Relaxed structures from a DFT study of one Bi atom on free-standing monolayer 1T-SnS2 with one S vacancy in the upper face

They can include metastable forms and reference structures, such as a clean host or a free molecule. Learned potentials proposed many of the starting structures, and made any amorphous part.

A slab (BiS31Sn16, net moment 1 μB), relaxed in r2SCAN+rVV10:
48
Lattice="14.6204 0 0 -7.3102 12.6617 0 0 0 17" pbc="T T F"
S -0.088 2.362 6.715
S -5.35 11.442 6.655
S 3.791 2.18 6.98
S -1.868 5.303 7.035
S -3.653 8.425 7.002
S 7.285 8.36 7.001
S 5.35 11.557 6.972
S 7.344 2.105 7.133
S 9.133 5.232 7.077
S 1.841 5.275 7.105
S 5.481 5.26 7.106
S 3.634 8.425 7.101
S 0.004 8.456 7.053
S -1.808 11.634 7.081
S 1.818 11.616 7.119
S 11.038 2.056 7.222
Sn 1.721 1.019 7.523
Sn 7.24 10.493 8.307
Sn -3.64 10.518 8.442
Sn -0.06 4.259 8.48
Sn -1.828 7.394 8.498
Sn 9.137 7.377 8.489
Sn 5.522 1.044 8.58
Sn 9.173 1.04 8.633
Sn 3.654 4.246 8.574
Sn 7.323 4.219 8.571
Sn 10.966 4.222 8.579
Sn 1.813 7.402 8.56
Sn 5.458 7.379 8.561
Sn 0.015 10.539 8.56
Sn 3.65 10.552 8.563
Sn 12.864 0.987 8.715
S -5.462 9.559 9.899
S 5.444 3.15 10.02
S -0.022 6.343 9.977
S 3.662 6.321 10.045
S 7.312 6.348 9.998
S 10.927 6.38 9.977
S -1.856 9.482 9.962
S 1.828 9.488 10.032
S 5.489 9.493 9.991
S 7.307 0.006 10.053
S 9.124 3.183 10.062
S -1.805 3.368 10.067
S -3.479 12.481 10.134
S 3.592 12.573 10.123
S 1.754 3.379 10.167
Bi 1.368 0.808 10.345

A slab (BiS31Sn16, net moment 1 μB), relaxed in r2SCAN+rVV10:
48
Lattice="14.6204 0 0 -7.3102 12.6617 0 0 0 17" pbc="T T F"
S 7.311 8.384 6.649
S 7.312 2.125 6.729
S 5.47 5.253 6.738
S 9.153 5.252 6.736
S -3.652 8.441 6.71
S 0.002 8.436 6.706
S 3.657 8.443 6.714
S -5.463 11.627 6.692
S -1.82 11.619 6.694
S 1.825 11.62 6.697
S 5.469 11.631 6.701
S 0 2.133 6.828
S 3.608 2.094 6.814
S 11.017 2.092 6.82
S -1.824 5.264 6.77
S 1.827 5.264 6.772
Sn 7.314 10.494 8.001
Sn 5.496 1.052 8.198
Sn 9.125 1.052 8.201
Sn 3.653 4.233 8.247
Sn 7.311 4.221 8.205
Sn 10.968 4.236 8.248
Sn -1.82 7.388 8.188
Sn 1.823 7.389 8.189
Sn 5.471 7.377 8.164
Sn 9.153 7.377 8.162
Sn -3.641 10.565 8.16
Sn 0.002 10.553 8.154
Sn 3.646 10.567 8.166
Sn 1.833 1.046 8.319
Sn 12.788 1.052 8.331
Sn 0.001 4.219 8.273
S 7.312 6.365 9.63
S -1.824 9.497 9.626
S 1.827 9.497 9.628
S 5.519 9.53 9.6
S 9.107 9.529 9.597
S -0.002 12.654 9.639
S 5.497 3.17 9.676
S 9.123 3.172 9.677
S -3.678 6.382 9.671
S 0.001 6.362 9.676
S 3.679 6.378 9.673
S -3.537 12.609 9.686
S 3.532 12.609 9.693
S -1.862 3.273 9.766
S 1.86 3.261 9.763
Bi -0.001 0.011 10.351

A slab (BiS31Sn16, net moment 1 μB), relaxed in r2SCAN+rVV10:
48
Lattice="14.6204 0 0 -7.3102 12.6617 0 0 0 17" pbc="T T F"
Bi 13.642 0.751 6.035
S 7.298 8.188 7.524
S -5.429 11.516 7.485
S 5.48 11.5 7.488
S 0.103 2.338 7.598
S -3.641 8.413 7.738
S 5.422 5.212 7.801
S 9.162 5.186 7.831
S -0.006 8.48 7.819
S 3.595 8.491 7.795
S -1.792 11.643 7.758
S 3.6 2.094 7.907
S 7.323 2.109 7.875
S -1.845 5.279 7.909
S 1.769 5.304 7.877
S 1.826 11.646 7.853
S 11.08 2.062 8.057
Sn 7.378 10.35 8.665
Sn -3.673 10.585 9.134
Sn 5.439 7.368 9.165
Sn 9.144 7.352 9.176
Sn 5.443 1.061 9.31
Sn 3.604 4.218 9.323
Sn 7.274 4.216 9.308
Sn -1.856 7.429 9.291
Sn 1.799 7.411 9.295
Sn -0.046 10.576 9.279
Sn 3.549 10.566 9.346
Sn 1.731 1.005 9.384
Sn 9.129 1.074 9.393
Sn 10.949 4.236 9.407
Sn -0.05 4.344 9.451
Sn 12.866 1.053 9.749
S 8.987 9.592 10.481
S 5.634 9.678 10.451
S 3.683 6.402 10.729
S 7.28 6.403 10.662
S -1.908 9.535 10.698
S 7.268 0.008 10.767
S 5.448 3.19 10.783
S 9.088 3.205 10.836
S 1.776 3.309 10.827
S -0.03 6.442 10.821
S 10.882 6.414 10.764
S 1.788 9.497 10.779
S -3.571 12.531 10.758
S 3.51 12.56 10.919
S -1.858 3.365 10.965

A slab (BiS31Sn16, net moment 1 μB), relaxed in r2SCAN+rVV10:
48
Lattice="14.6204 0 0 -7.3102 12.6617 0 0 0 17" pbc="T T F"
Bi 13.75 0.503 6.022
S 0.071 2.236 7.548
S 5.409 11.48 7.543
S -5.447 11.585 7.454
S 3.826 2.202 7.624
S 7.317 8.242 7.618
S -3.654 8.393 7.74
S -1.785 11.63 7.74
S 7.404 2.105 7.84
S 9.19 5.196 7.839
S 5.489 5.27 7.773
S 3.587 8.48 7.849
S -1.827 5.258 7.908
S 1.759 5.314 7.851
S -0.01 8.448 7.851
S 1.844 11.616 7.907
S 11.153 2.003 8.105
Sn 7.318 10.394 8.848
Sn 1.964 1.125 8.86
Sn -3.693 10.574 9.11
Sn 5.516 1.067 9.209
Sn 3.65 4.252 9.227
Sn 5.453 7.374 9.224
Sn 9.145 7.351 9.207
Sn 7.311 4.219 9.287
Sn -1.862 7.421 9.31
Sn 1.804 7.399 9.319
Sn -0.048 10.564 9.308
Sn 9.159 1.058 9.42
Sn 10.974 4.201 9.421
Sn -0.041 4.332 9.441
Sn 3.539 10.531 9.437
Sn 12.9 0.996 9.812
S 9.051 9.565 10.545
S 3.557 0.037 10.551
S 1.79 3.093 10.626
S 5.532 9.569 10.618
S 5.447 3.156 10.698
S 3.66 6.329 10.738
S 7.301 6.368 10.696
S -1.954 9.569 10.711
S 7.223 0.023 10.775
S 9.088 3.194 10.849
S -0.008 6.406 10.838
S 10.9 6.397 10.775
S 1.761 9.467 10.836
S -1.813 3.325 10.978
S 3.527 12.569 10.975

A slab (BiS31Sn16, net moment 1 μB), relaxed in r2SCAN+rVV10:
48
Lattice="14.6204 0 0 -7.3102 12.6617 0 0 0 17" pbc="T T F"
Bi -0.001 0.186 6.166
S -5.451 11.476 7.317
S 5.451 11.478 7.321
S 0.001 2.324 7.457
S 7.311 8.266 7.636
S 7.312 2.112 7.823
S 5.457 5.227 7.798
S 9.166 5.227 7.798
S -3.622 8.454 7.783
S 0.001 8.451 7.823
S 3.625 8.454 7.785
S -1.823 11.607 7.795
S 1.828 11.607 7.797
S 3.605 2.088 7.896
S 11.018 2.089 7.898
S -1.784 5.279 7.875
S 1.786 5.279 7.875
Sn 7.312 10.445 8.865
Sn 5.471 7.365 9.201
Sn 9.152 7.365 9.2
Sn 5.474 1.063 9.29
Sn 9.149 1.064 9.292
Sn 3.65 4.215 9.312
Sn 7.311 4.216 9.281
Sn 10.973 4.216 9.313
Sn -1.828 7.401 9.292
Sn 1.83 7.401 9.293
Sn -3.576 10.537 9.306
Sn 3.579 10.537 9.309
Sn 0.002 10.564 9.271
Sn 1.758 1.037 9.421
Sn 12.865 1.04 9.424
Sn 0.001 4.343 9.459
S 5.533 9.566 10.569
S 9.091 9.566 10.568
S 7.312 0.019 10.727
S 3.698 6.365 10.733
S 7.311 6.367 10.687
S 10.924 6.366 10.732
S 5.492 3.177 10.765
S 9.13 3.178 10.766
S -1.814 3.284 10.834
S 1.815 3.28 10.832
S 0.001 6.424 10.829
S -1.821 9.493 10.762
S 1.823 9.492 10.763
S -3.554 12.571 10.782
S 3.557 12.572 10.784

A slab (BiS31Sn16, net moment 1 μB), relaxed in r2SCAN+rVV10:
48
Lattice="14.6204 0 0 -7.3102 12.6617 0 0 0 17" pbc="T T F"
Bi 7.146 12.562 6.165
S 0.09 2.195 7.317
S -5.357 11.638 7.325
S 5.296 11.494 7.456
S 3.801 2.2 7.637
S 7.361 2.113 7.798
S -1.834 5.281 7.799
S 1.794 5.301 7.787
S 5.504 5.326 7.799
S 9.131 5.278 7.824
S -3.661 8.441 7.797
S -0.014 8.438 7.826
S -1.827 11.576 7.785
S 11.006 2.079 7.897
S 3.624 8.479 7.878
S 7.297 8.496 7.899
S 1.841 11.57 7.877
Sn 1.915 1.109 8.865
Sn 5.502 1.057 9.202
Sn 3.66 4.244 9.202
Sn 9.141 1.056 9.313
Sn 7.309 4.224 9.28
Sn 10.958 4.211 9.292
Sn -0.033 4.301 9.314
Sn -1.846 7.384 9.273
Sn 1.809 7.38 9.296
Sn 5.478 7.395 9.315
Sn 9.12 7.392 9.292
Sn -3.614 10.496 9.306
Sn -0.021 10.55 9.294
Sn 12.843 1.005 9.417
Sn 7.281 10.621 9.423
Sn 3.541 10.492 9.462
S 3.567 0.01 10.571
S 1.784 3.092 10.57
S 7.256 0.024 10.734
S 5.446 3.15 10.688
S 3.64 6.279 10.735
S 10.942 6.326 10.729
S 9.118 3.169 10.766
S -1.804 3.298 10.784
S -0.007 6.342 10.767
S 7.298 6.319 10.766
S 5.368 9.45 10.835
S -5.361 9.455 10.784
S -1.83 9.499 10.762
S 1.741 9.454 10.832
S 3.561 12.596 10.832

A slab (BiS31Sn16, net moment 1 μB), relaxed in r2SCAN+rVV10:
48
Lattice="14.6204 0 0 -7.3102 12.6617 0 0 0 17" pbc="T T F"
S -0.016 2.297 6.108
S -5.296 11.493 6.11
S 5.427 11.544 6.092
S 5.481 5.229 6.216
S 1.913 5.304 6.183
S 7.373 8.33 6.195
S 0.042 8.437 6.242
S 3.687 8.39 6.162
S -1.813 5.245 6.335
S -3.595 8.387 6.274
S -1.754 11.596 6.286
S 1.896 11.626 6.312
S 3.615 2.025 6.382
S 7.37 2.099 6.368
S 10.989 2.099 6.429
S 9.182 5.188 6.353
Sn 7.417 10.491 7.498
Sn 0.155 4.26 7.613
Sn 3.726 10.44 7.601
Bi 13.031 0.98 7.74
Sn 3.657 4.18 7.748
Sn 7.234 4.249 7.686
Sn -1.779 7.386 7.748
Sn 1.868 7.38 7.675
Sn 5.51 7.371 7.681
Sn 9.193 7.374 7.75
Sn -3.614 10.529 7.713
Sn 0.035 10.523 7.748
Sn 5.472 1.006 7.802
Sn 9.16 1.006 7.832
Sn 11.024 4.231 7.841
Sn 1.764 0.926 7.86
S 3.713 6.337 9.144
S 1.92 9.47 9.149
S 5.494 9.498 9.117
S 5.523 3.17 9.224
S 1.818 3.309 9.241
S 0.064 6.306 9.155
S 7.326 6.304 9.178
S -5.435 9.472 9.177
S -1.792 9.472 9.206
S 0.014 12.656 9.249
S -3.656 6.339 9.252
S -3.544 12.543 9.283
S 9.2 3.129 9.374
S 3.542 12.582 9.442
S -1.83 3.296 9.464
Sn 11.038 2.049 10.908

A slab (BiS31Sn16, net moment 1 μB), relaxed in r2SCAN+rVV10:
48
Lattice="14.6204 0 0 -7.3102 12.6617 0 0 0 17" pbc="T T F"
S 0.093 2.068 6.093
S 3.911 2.194 6.059
S -5.374 11.579 6.147
S 1.893 5.258 6.181
S 3.675 8.322 6.247
S 5.286 11.48 6.156
S 7.439 2.079 6.338
S -1.84 5.221 6.308
S 5.559 5.339 6.264
S -3.634 8.376 6.31
S 0.006 8.39 6.266
S -1.757 11.587 6.27
S 11 2.087 6.437
S 9.214 5.278 6.391
S 1.829 11.592 6.357
S 7.348 8.586 6.488
Sn 2.094 1.095 7.265
Sn 0.105 4.195 7.611
Sn 5.568 1.023 7.719
Sn 3.718 4.226 7.663
Sn 1.841 7.339 7.713
Sn 3.666 10.38 7.672
Sn -3.634 10.531 7.711
Bi 12.947 0.844 7.752
Sn 9.157 0.991 7.84
Sn 11.016 4.231 7.843
Sn 7.294 4.264 7.753
Sn -1.793 7.366 7.768
Sn 5.523 7.396 7.824
Sn 0.01 10.5 7.766
Sn 9.166 7.428 7.862
Sn 7.33 10.677 8.038
S 1.861 2.975 9.012
S 3.602 0.06 9.071
S 5.455 3.127 9.175
S 3.654 6.234 9.189
S 0.067 6.271 9.176
S 1.838 9.427 9.197
S -1.784 9.474 9.22
S -3.618 6.332 9.275
S 7.327 6.34 9.3
S 5.323 9.393 9.327
S -5.308 9.477 9.335
S -0.023 12.645 9.263
S 9.219 3.112 9.39
S -1.824 3.288 9.439
S 3.532 12.602 9.463
Sn 11.078 2.07 10.941

A slab (BiS31Sn16, net moment 1 μB), relaxed in r2SCAN+rVV10:
48
Lattice="14.6204 0 0 -7.3102 12.6617 0 0 0 17" pbc="T T F"
S 0.211 2.369 6.419
S 5.339 11.27 6.442
S 10.729 2.245 6.614
S 3.693 2.122 6.821
S 7.263 2.129 6.844
S -1.859 5.28 6.838
S 1.854 5.324 6.787
S 5.496 5.29 6.838
S -0.03 8.445 6.838
S 3.622 8.376 6.802
S -5.422 11.559 6.758
S 1.803 11.617 6.839
S 9.098 5.327 6.864
S -3.671 8.448 6.895
S 7.314 8.489 6.919
S -1.841 11.605 6.881
Bi 12.868 0.991 7.464
Sn 1.829 1.069 8.151
Sn 9.092 1.074 8.247
Sn 0.044 4.242 8.187
Sn 3.648 10.482 8.2
Sn 5.465 1.051 8.342
Sn 3.659 4.236 8.283
Sn 7.29 4.239 8.317
Sn 10.923 4.247 8.259
Sn -1.84 7.406 8.335
Sn 1.81 7.387 8.292
Sn 5.475 7.391 8.32
Sn -0.027 10.543 8.327
Sn -3.684 10.564 8.349
Sn 7.268 10.641 8.318
Sn 9.118 7.427 8.381
S 9.172 3.139 9.737
S -1.756 3.161 9.71
S 1.782 3.206 9.715
S -0.002 6.298 9.735
S 1.832 9.501 9.737
S 3.667 12.591 9.721
S 3.63 0.014 9.785
S 7.334 0.028 9.781
S 5.475 3.178 9.78
S 3.65 6.31 9.763
S 7.292 6.32 9.81
S 10.957 6.291 9.793
S -5.47 9.52 9.841
S -1.841 9.506 9.809
S 5.356 9.477 9.784
Sn 13.314 0.708 10.581

A slab (BiS31Sn16, net moment 1 μB), relaxed in r2SCAN+rVV10:
48
Lattice="14.6204 0 0 -7.3102 12.6617 0 0 0 17" pbc="T T F"
S -0.011 2.134 6.7
S 7.352 2.131 6.737
S 3.717 2.158 6.653
S -1.826 5.295 6.698
S 1.842 5.298 6.713
S 5.511 5.321 6.738
S 9.141 5.289 6.731
S -3.648 8.45 6.698
S 0.019 8.464 6.708
S -5.473 11.602 6.693
S -1.811 11.625 6.712
S 11.02 2.099 6.817
S 3.68 8.47 6.77
S 7.317 8.51 6.814
S 1.854 11.632 6.769
S 5.479 11.618 6.824
Sn 1.891 1.101 8.011
Sn 5.512 1.07 8.162
Sn 9.141 1.067 8.247
Sn -0.003 4.244 8.165
Sn 7.325 4.242 8.207
Sn 3.672 4.258 8.164
Sn 10.977 4.256 8.203
Sn -1.812 7.406 8.157
Sn 1.837 7.411 8.189
Sn 5.485 7.404 8.248
Sn 9.163 7.398 8.202
Sn -3.644 10.555 8.164
Sn 0.017 10.566 8.189
Sn 12.808 1.084 8.322
Sn 3.672 10.574 8.27
Sn 7.336 10.574 8.313
S 3.629 0.032 9.601
S 1.833 3.144 9.602
S 5.47 3.17 9.631
S -3.634 6.358 9.643
S 0.014 6.353 9.629
S -1.811 9.515 9.629
S 7.271 0.017 9.671
S 9.142 3.196 9.677
S -1.827 3.317 9.691
S 3.641 6.31 9.672
S 7.328 6.339 9.677
S -5.366 9.445 9.688
S 1.817 9.502 9.675
S 5.431 9.445 9.76
S 3.564 12.659 9.762
Bi -0.001 0.014 10.347

A slab (BiS31Sn16, net moment 1 μB), relaxed in r2SCAN+rVV10:
48
Lattice="14.6204 0 0 -7.3102 12.6617 0 0 0 17" pbc="T T F"
Bi 12.827 1.036 6.561
S 0.437 2.513 7.012
S 5.356 11.022 7.015
S 10.596 2.323 7.134
S -1.836 5.318 7.419
S -5.511 11.617 7.417
S 1.786 11.59 7.416
S 3.726 2.133 7.466
S 7.268 2.112 7.476
S 5.501 5.263 7.485
S 9.114 5.308 7.479
S 1.883 5.361 7.454
S 3.608 8.348 7.455
S 7.325 8.36 7.466
S -3.683 8.466 7.499
S -0.024 8.453 7.471
S -1.866 11.614 7.496
Sn 9.142 1.048 8.839
Sn 1.837 1.149 8.788
Sn 10.972 4.217 8.841
Sn 0.039 4.276 8.81
Sn 3.625 10.487 8.81
Sn 7.234 10.489 8.782
Sn -1.842 7.419 8.937
Sn -0.038 10.545 8.935
Sn 5.483 1.059 8.98
Sn 3.673 4.243 8.952
Sn 7.32 4.213 8.956
Sn 1.818 7.389 8.965
Sn 5.47 7.355 8.953
Sn 9.134 7.38 8.983
Sn -3.694 10.572 8.958
Sn 13.278 0.772 9.421
S -1.75 3.12 10.255
S 9.206 3.123 10.341
S 3.728 12.614 10.253
S 3.596 0.016 10.391
S 7.36 0.005 10.387
S 1.797 3.245 10.362
S 5.499 3.174 10.434
S -0.027 6.315 10.375
S 3.678 6.317 10.439
S 7.308 6.309 10.436
S 10.984 6.282 10.39
S -1.861 9.514 10.421
S 1.826 9.525 10.374
S 5.405 9.486 10.359
S 9.088 9.538 10.391
